Relaxed structures from a DFT study of HfCl4 adsorbed on chlorinated α-Al2O3(0001), with 5.1 terminal Cl and 5.1 bridging OH per nm²

They can include metastable forms and reference structures, such as a clean host or a free molecule. Learned potentials proposed many of the starting structures, and made any amorphous part.

A slab (Al56Cl18H14HfO84), relaxed in r2SCAN+rVV10 with the first 49 atoms held:
173
Lattice="12.5758 0 0 -6.2879 10.891 0 0 0 33" pbc="T T F"
Cl 7.958 1.451 5
Cl 3.473 2.996 5
Cl -1.035 4.543 5
Cl 7.07 6.114 5
Cl 2.557 7.667 5
Cl -1.926 9.218 5
Cl 6.163 10.778 5.001
H 1.761 1.189 6.833
H 9.84 2.751 6.829
H 5.354 4.301 6.833
H 0.86 5.86 6.831
H -3.632 7.416 6.831
H 4.453 8.972 6.831
H -0.038 10.528 6.832
Al 7.937 1.525 7.087
Al 3.446 3.079 7.087
Al -1.046 4.635 7.087
Al 7.04 6.192 7.087
Al 2.547 7.748 7.087
Al -1.944 9.303 7.087
Al 6.141 10.86 7.087
O 1.212 1.088 7.631
O 9.296 2.645 7.631
O 4.805 4.2 7.631
O 0.312 5.756 7.629
O -4.177 7.312 7.631
O 3.905 8.868 7.629
O -0.585 10.424 7.63
O 10.987 0.624 7.8
O 3.785 1.535 7.829
O 6.496 2.179 7.801
O -0.706 3.09 7.828
O 2.005 3.735 7.8
O 7.378 4.646 7.828
O -2.487 5.291 7.801
O 2.886 6.202 7.827
O 5.598 6.847 7.8
O -1.605 7.758 7.828
O 1.106 8.403 7.801
O 6.479 9.314 7.828
O -3.385 9.959 7.801
O 1.988 10.87 7.827
Al 5.338 1.126 8.641
Al 0.847 2.682 8.64
Al 8.931 4.238 8.641
Al 4.44 5.794 8.639
Al -0.051 7.349 8.64
Al -4.543 8.906 8.641
Al 3.542 10.462 8.64
Al 2.735 0.52 8.987
Al 10.82 2.076 8.987
Al 6.329 3.631 8.987
Al 1.837 5.187 8.985
Al -2.656 6.744 8.985
Al 5.43 8.301 8.987
Al 0.937 9.855 8.984
O 4.309 0.077 9.877
O 6.749 0.545 9.914
O 9.613 0.965 9.928
O -0.186 1.634 9.883
O 2.253 2.102 9.911
O 5.121 2.52 9.921
O 7.904 3.187 9.884
O 10.338 3.656 9.914
O 0.626 4.075 9.924
O 3.411 4.746 9.877
O 5.849 5.215 9.912
O 8.711 5.632 9.922
O -1.084 6.302 9.878
O 1.356 6.767 9.905
O 4.219 7.189 9.921
O 7 7.86 9.882
O -3.137 8.325 9.911
O -0.273 8.743 9.92
O 2.513 9.416 9.877
O 4.953 9.886 9.919
O -4.764 10.298 9.927
Al 12.566 0.008 10.747
Al 8.074 1.555 10.742
Al 3.58 3.114 10.734
Al -0.913 4.671 10.736
Al 7.174 6.227 10.735
Al 2.678 7.783 10.726
Al -1.811 9.337 10.734
Al 5.412 1.03 11.242
Al 0.913 2.59 11.248
Al 9.002 4.135 11.249
Al 4.51 5.697 11.244
Al 0.015 7.25 11.24
Al -4.478 8.811 11.246
Al 3.617 10.367 11.247
O 3.875 1.625 12.045
O 1.342 8.263 12.05
O 8.367 0.073 12.06
O 11.22 0.49 12.1
O 1.085 0.953 12.095
O 6.738 2.042 12.069
O 9.179 2.506 12.126
O -0.632 3.177 12.062
O 2.243 3.603 12.068
O 4.684 4.066 12.097
O 7.463 4.735 12.056
O -2.254 5.154 12.069
O 0.185 5.623 12.096
O 2.969 6.286 12.056
O 5.834 6.714 12.07
O 8.271 7.181 12.101
O -1.523 7.849 12.056
O 3.789 8.737 12.102
O 6.56 9.408 12.075
O -3.147 9.823 12.067
O -0.708 10.289 12.1
Al 2.663 0.513 12.983
Al 10.75 2.071 13.034
Al 6.255 3.625 12.998
Al 1.755 5.178 13.011
Al -2.733 6.74 12.997
Al 5.355 8.294 13.013
Al 0.865 9.843 12.987
Al 8.143 1.461 13.347
Al 3.66 3.023 13.329
Al -0.858 4.578 13.33
Al 7.237 6.132 13.332
Al 2.746 7.678 13.314
Al -1.739 9.243 13.338
Al -6.226 10.816 13.356
O 2.501 1.955 14.143
O 5.207 2.601 14.149
O 0.688 4.169 14.134
O 8.79 5.723 14.144
O 4.292 7.279 14.149
O 6.984 0.406 14.18
O 9.689 1.04 14.212
O -2.01 3.531 14.203
O 6.08 5.08 14.173
O 1.59 6.64 14.177
O -2.9 8.194 14.184
O -0.187 8.824 14.151
O 5.196 9.763 14.224
O -4.671 10.387 14.151
O -1.218 6.171 14.345
O 2.357 9.284 14.276
O -0.262 1.526 14.388
O 7.774 3.051 14.365
O 3.291 4.594 14.383
O 6.872 7.719 14.365
O -2.098 10.832 14.36
Al 5.545 1.062 14.898
Al 1.108 2.662 14.895
Al 9.117 4.189 14.906
Al 4.638 5.736 14.897
Al 0.146 7.279 14.896
Al -4.344 8.844 14.895
Al 3.718 10.361 14.892
H -1.762 6.07 15.146
H 1.808 9.168 15.073
H -2.658 10.726 15.149
H -0.802 1.414 15.207
H 7.22 2.95 15.159
H 2.809 4.39 15.219
H 6.354 7.577 15.18
Cl 1.706 3.148 16.863
Cl 3.339 9.777 16.943
Cl 5.594 1.162 16.985
Cl 8.99 4.377 16.987
Cl 4.76 5.916 16.977
Cl 0.086 7.336 16.984
Cl -4.374 8.971 16.983
Cl 11.248 1.703 17.181
Hf 10.616 0.419 19.102
Cl 5.403 9.336 19.608
Cl 8.397 0.447 19.71
Cl -1.037 1.85 20.643

A slab (Al56Cl18H14HfO84), relaxed in r2SCAN+rVV10 with the first 49 atoms held:
173
Lattice="12.5758 0 0 -6.2879 10.891 0 0 0 33" pbc="T T F"
Cl 7.958 1.451 5
Cl 3.473 2.996 5
Cl -1.035 4.543 5
Cl 7.07 6.114 5
Cl 2.557 7.667 5
Cl -1.926 9.218 5
Cl 6.163 10.778 5.001
H 1.761 1.189 6.833
H 9.84 2.751 6.829
H 5.354 4.301 6.833
H 0.86 5.86 6.831
H -3.632 7.416 6.831
H 4.453 8.972 6.831
H -0.038 10.528 6.832
Al 7.937 1.525 7.087
Al 3.446 3.079 7.087
Al -1.046 4.635 7.087
Al 7.04 6.192 7.087
Al 2.547 7.748 7.087
Al -1.944 9.303 7.087
Al 6.141 10.86 7.087
O 1.212 1.088 7.631
O 9.296 2.645 7.631
O 4.805 4.2 7.631
O 0.312 5.756 7.629
O -4.177 7.312 7.631
O 3.905 8.868 7.629
O -0.585 10.424 7.63
O 10.987 0.624 7.8
O 3.785 1.535 7.829
O 6.496 2.179 7.801
O -0.706 3.09 7.828
O 2.005 3.735 7.8
O 7.378 4.646 7.828
O -2.487 5.291 7.801
O 2.886 6.202 7.827
O 5.598 6.847 7.8
O -1.605 7.758 7.828
O 1.106 8.403 7.801
O 6.479 9.314 7.828
O -3.385 9.959 7.801
O 1.988 10.87 7.827
Al 5.338 1.126 8.641
Al 0.847 2.682 8.64
Al 8.931 4.238 8.641
Al 4.44 5.794 8.639
Al -0.051 7.349 8.64
Al -4.543 8.906 8.641
Al 3.542 10.462 8.64
Al 2.735 0.52 8.986
Al 10.818 2.077 8.985
Al 6.328 3.632 8.988
Al 1.837 5.188 8.985
Al -2.656 6.744 8.986
Al 5.429 8.299 8.987
Al 0.939 9.855 8.986
O 4.308 0.078 9.878
O 6.748 0.545 9.914
O 9.609 0.965 9.923
O -0.185 1.635 9.878
O 2.255 2.103 9.91
O 5.119 2.518 9.921
O 7.9 3.19 9.885
O 10.338 3.656 9.914
O 0.626 4.076 9.921
O 3.41 4.748 9.878
O 5.85 5.216 9.915
O 8.709 5.629 9.925
O -1.082 6.301 9.878
O 1.358 6.768 9.912
O 4.221 7.188 9.924
O 7.001 7.859 9.88
O -3.136 8.326 9.911
O -0.271 8.744 9.921
O 2.513 9.413 9.882
O 4.949 9.882 9.912
O -4.762 10.3 9.922
Al 12.563 0.004 10.732
Al 8.072 1.558 10.739
Al 3.581 3.117 10.732
Al -0.915 4.67 10.735
Al 7.173 6.231 10.741
Al 2.682 7.781 10.739
Al -1.81 9.338 10.733
Al 5.409 1.032 11.245
Al 0.916 2.589 11.24
Al 8.995 4.14 11.248
Al 4.513 5.697 11.249
Al 0.019 7.253 11.242
Al -4.475 8.809 11.245
Al 3.614 10.36 11.246
O 8.366 0.069 12.062
O 11.22 0.489 12.071
O 1.086 0.96 12.094
O 3.868 1.623 12.057
O 6.734 2.043 12.073
O 9.173 2.509 12.111
O -0.622 3.181 12.059
O 2.24 3.602 12.063
O 4.683 4.058 12.086
O 7.455 4.734 12.073
O -2.254 5.153 12.069
O 0.19 5.62 12.101
O 2.976 6.296 12.063
O 5.829 6.713 12.081
O 8.271 7.172 12.094
O -1.52 7.847 12.05
O 1.345 8.266 12.062
O 3.789 8.731 12.117
O 6.56 9.406 12.055
O -3.147 9.826 12.067
O -0.708 10.292 12.1
Al 2.658 0.52 12.996
Al 10.746 2.068 13.005
Al 6.241 3.629 13.009
Al 1.767 5.183 12.992
Al -2.736 6.733 12.994
Al 5.363 8.291 13.025
Al 0.866 9.847 12.993
Al 8.139 1.464 13.341
Al 3.652 3.027 13.328
Al -0.837 4.574 13.335
Al 7.225 6.129 13.345
Al 2.755 7.682 13.342
Al -1.738 9.245 13.328
Al -6.235 10.804 13.323
O -0.187 8.832 14.144
O -4.684 10.401 14.135
O 6.983 0.409 14.184
O 9.691 1.05 14.182
O 2.496 1.977 14.182
O 5.198 2.601 14.15
O -1.997 3.525 14.182
O 0.721 4.166 14.162
O 6.035 5.088 14.192
O 8.781 5.717 14.164
O 1.58 6.64 14.177
O 4.298 7.289 14.205
O -2.892 8.186 14.163
O 5.192 9.759 14.189
O -0.314 1.508 14.335
O 3.32 4.616 14.325
O -1.217 6.161 14.341
O 6.899 7.753 14.325
O 2.372 9.281 14.338
O 7.77 3.057 14.364
O -2.103 10.825 14.376
Al 5.54 1.062 14.895
Al 1.049 2.615 14.895
Al 9.136 4.173 14.897
Al 0.132 7.288 14.887
Al -4.319 8.867 14.874
Al 3.737 10.381 14.893
Al 4.638 5.779 15.024
H 11.723 1.405 15.137
H 2.714 4.51 15.078
H -1.753 6.061 15.147
H 1.821 9.184 15.134
H 7.241 2.926 15.171
H 6.417 7.569 15.162
H -2.635 10.689 15.182
Cl 6.114 6.358 16.826
Cl 3.117 5.874 16.854
Cl -4.132 9.119 16.943
Cl 5.591 1.231 16.982
Cl 0.96 2.618 16.985
Cl 9.161 4.212 16.99
Cl -0.037 7.394 16.97
Cl 3.677 10.263 16.994
Hf 4.503 6.758 18.814
Cl 5.959 8.39 19.531
Cl 2.522 7.553 19.682
Cl 4.988 4.877 20.015

A slab (Al56Cl18H14HfO84), relaxed in r2SCAN+rVV10 with the first 49 atoms held:
173
Lattice="12.5758 0 0 -6.2879 10.891 0 0 0 33" pbc="T T F"
Cl 7.958 1.451 5
Cl 3.473 2.996 5
Cl -1.035 4.543 5
Cl 7.07 6.114 5
Cl 2.557 7.667 5
Cl -1.926 9.218 5
Cl 6.163 10.778 5.001
H 1.761 1.189 6.833
H 9.84 2.751 6.829
H 5.354 4.301 6.833
H 0.86 5.86 6.831
H -3.632 7.416 6.831
H 4.453 8.972 6.831
H -0.038 10.528 6.832
Al 7.937 1.525 7.087
Al 3.446 3.079 7.087
Al -1.046 4.635 7.087
Al 7.04 6.192 7.087
Al 2.547 7.748 7.087
Al -1.944 9.303 7.087
Al 6.141 10.86 7.087
O 1.212 1.088 7.631
O 9.296 2.645 7.631
O 4.805 4.2 7.631
O 0.312 5.756 7.629
O -4.177 7.312 7.631
O 3.905 8.868 7.629
O -0.585 10.424 7.63
O 10.987 0.624 7.8
O 3.785 1.535 7.829
O 6.496 2.179 7.801
O -0.706 3.09 7.828
O 2.005 3.735 7.8
O 7.378 4.646 7.828
O -2.487 5.291 7.801
O 2.886 6.202 7.827
O 5.598 6.847 7.8
O -1.605 7.758 7.828
O 1.106 8.403 7.801
O 6.479 9.314 7.828
O -3.385 9.959 7.801
O 1.988 10.87 7.827
Al 5.338 1.126 8.641
Al 0.847 2.682 8.64
Al 8.931 4.238 8.641
Al 4.44 5.794 8.639
Al -0.051 7.349 8.64
Al -4.543 8.906 8.641
Al 3.542 10.462 8.64
Al 2.735 0.52 8.987
Al 10.819 2.076 8.985
Al 6.328 3.632 8.987
Al 1.837 5.188 8.986
Al -2.655 6.744 8.986
Al 5.43 8.3 8.986
Al 0.938 9.855 8.986
O 4.308 0.078 9.88
O 6.746 0.546 9.913
O 9.61 0.964 9.923
O -0.184 1.634 9.879
O 2.255 2.102 9.912
O 5.119 2.52 9.924
O 7.901 3.19 9.88
O 10.339 3.658 9.913
O 0.627 4.076 9.923
O 3.41 4.746 9.879
O 5.848 5.214 9.912
O 8.711 5.632 9.924
O -1.082 6.302 9.88
O 1.357 6.769 9.912
O 4.22 7.188 9.923
O 7.003 7.858 9.88
O -3.135 8.325 9.913
O -0.271 8.743 9.924
O 2.511 9.414 9.879
O 4.95 9.881 9.912
O -4.762 10.299 9.924
Al 12.562 0.004 10.736
Al 8.071 1.559 10.737
Al 3.58 3.115 10.736
Al -0.912 4.671 10.736
Al 7.173 6.227 10.737
Al 2.681 7.783 10.737
Al -1.81 9.338 10.738
Al 5.408 1.03 11.246
Al 0.916 2.586 11.244
Al 9.001 4.141 11.245
Al 4.509 5.697 11.244
Al 0.018 7.253 11.245
Al -4.473 8.809 11.245
Al 3.611 10.365 11.245
O 8.36 0.068 12.059
O 11.224 0.488 12.069
O 1.087 0.955 12.102
O 3.868 1.623 12.058
O 6.733 2.044 12.07
O 9.172 2.51 12.104
O -0.623 3.18 12.057
O 2.241 3.599 12.069
O 4.681 4.067 12.103
O 7.462 4.736 12.059
O -2.25 5.155 12.069
O 0.189 5.622 12.103
O 2.97 6.292 12.059
O 5.834 6.712 12.069
O 8.274 7.178 12.104
O -1.521 7.848 12.059
O 1.343 8.267 12.07
O 3.782 8.734 12.102
O 6.563 9.403 12.057
O -3.148 9.823 12.07
O -0.709 10.29 12.104
Al 2.659 0.513 13.001
Al 10.744 2.068 13.001
Al 6.252 3.624 13.002
Al 1.761 5.18 13.002
Al -2.73 6.736 13.002
Al 5.354 8.292 13
Al 0.863 9.848 13.002
Al 8.14 1.463 13.337
Al 3.648 3.019 13.335
Al -0.842 4.575 13.335
Al 7.242 6.131 13.337
Al 2.75 7.687 13.336
Al -1.74 9.243 13.338
Al -6.232 10.799 13.336
O 6.983 0.412 14.182
O 9.693 1.049 14.156
O 2.491 1.968 14.182
O 5.2 2.606 14.153
O -1.999 3.523 14.18
O 0.709 4.161 14.154
O 6.084 5.08 14.183
O 8.793 5.718 14.155
O 1.593 6.636 14.184
O 4.303 7.274 14.153
O -2.898 8.191 14.182
O -0.188 8.829 14.156
O 5.187 9.747 14.181
O -4.68 10.386 14.153
O -0.31 1.499 14.357
O 7.774 3.054 14.359
O 3.281 4.611 14.355
O -1.21 6.165 14.356
O 6.877 7.723 14.358
O 2.385 9.279 14.358
O -2.105 10.834 14.363
Al 5.543 1.066 14.901
Al 1.05 2.619 14.899
Al 9.135 4.174 14.895
Al 4.641 5.731 14.895
Al 0.15 7.285 14.9
Al -4.339 8.844 14.896
Al 3.746 10.398 14.9
H 11.723 1.391 15.158
H 7.235 2.944 15.162
H 2.74 4.503 15.157
H -1.75 6.056 15.159
H 6.329 7.619 15.157
H 1.841 9.171 15.158
H -2.649 10.725 15.162
Cl 5.553 1.173 16.987
Cl 1.044 2.705 16.985
Cl 9.14 4.259 16.982
Cl 4.62 5.814 16.982
Cl 0.123 7.362 16.988
Cl -4.34 8.943 16.982
Cl 3.747 10.476 16.987
Cl 6.626 4.258 19.785
Cl -3.101 6.727 19.788
Cl 5.915 7.958 19.772
Hf 7.337 6.315 20.534
Cl 7.328 6.322 22.834
